Relaxed structures: In0.25Ga0.75As0.3125P0.6875/In0.375Al0.625P on GaAs(001)

Each layer is strained to the substrate's lattice, and an alloy is one quasirandom cell.

A superlattice of the two layers (Al15As6Ga17In16P42), relaxed in r2SCAN:
96
Lattice="7.9917 0 0 0 7.9917 0 0 0 33.4676" pbc="T T T"
In 0.084 7.944 0.649
Ga 0.044 4.037 0.689
Ga 3.949 4.029 0.726
Ga 3.899 7.949 0.68
P 6.002 4.028 1.927
As 5.9 7.965 2.017
P 1.992 4.017 2.126
P 2.081 7.975 2.202
Ga 2.011 2.016 3.502
In 5.986 2.069 3.496
Ga 2.015 5.978 3.511
In 5.98 5.926 3.558
P 0.092 2.011 4.921
P 3.907 2.023 4.94
P 0.115 5.981 4.92
P 3.881 5.969 4.956
Ga 0.01 7.981 6.212
Ga 3.985 7.99 6.228
Ga 0.056 4.007 6.254
Ga 3.942 3.997 6.268
P 5.989 4.073 7.498
P 6.001 7.913 7.513
P 2.003 3.987 7.631
As 1.988 0.015 7.658
Ga 5.978 5.98 8.91
In 6.019 2.009 8.975
Ga 1.969 2.07 9.01
Ga 2.005 5.931 8.968
As -0.001 5.896 10.329
P 0.104 2.11 10.412
As 3.984 5.987 10.397
As 3.892 2 10.477
In 0.102 0.028 11.814
Ga 0.05 3.974 11.845
Ga 3.967 4.004 11.853
Ga 3.892 7.979 11.853
P 5.998 3.972 13.073
As 5.907 0.022 13.176
P 2.023 4 13.256
P 2.086 0 13.384
Ga 2.036 5.957 14.644
Ga 2.044 2.038 14.68
In 5.964 2.072 14.724
In 5.977 5.92 14.651
P 0.112 5.892 16.003
P 0.118 2.097 16.076
P 3.902 5.97 16.101
P 3.891 2.018 16.192
Al 0.056 4.032 17.437
Al 3.959 7.949 17.437
Al 3.954 4.034 17.465
In 0.044 7.956 17.461
P 6.004 4.101 18.704
P 2 4.102 18.807
P 5.881 7.888 18.816
P 2.123 7.887 18.906
In 5.957 2.033 20.191
Al 5.966 5.959 20.202
In 2.039 2.029 20.255
Al 2.031 5.962 20.266
P 7.979 5.99 21.501
P 4.014 5.875 21.617
P 7.976 1.992 21.673
P 4.017 2.101 21.794
Al 4.004 4.026 23.126
In 7.985 4.032 23.126
In 4.004 7.947 23.125
In 7.984 7.945 23.124
P 2.108 4.009 24.554
P 5.884 4.009 24.563
P 1.997 7.984 24.665
P 5.995 7.985 24.675
Al 2.028 2.03 25.915
Al 5.962 2.03 25.915
Al 2.028 5.967 25.906
Al 5.962 5.968 25.905
P 7.986 5.878 27.137
P 7.987 2.11 27.187
P 4 6.003 27.247
P 3.999 1.991 27.297
Al 4.004 4.027 28.57
Al 7.976 4.026 28.59
Al 4 7.96 28.615
In 7.979 7.962 28.58
P 2.01 4.101 29.854
P 5.971 4.092 29.913
P 2.088 7.894 29.995
P 5.895 7.896 30.035
In 2.029 2.05 31.329
Al 2.022 5.947 31.338
In 5.946 2.035 31.412
Al 5.953 5.955 31.397
P 0.024 5.88 32.638
P 0.029 2.107 32.824
P 3.951 5.963 32.763
P 3.945 2.011 32.946
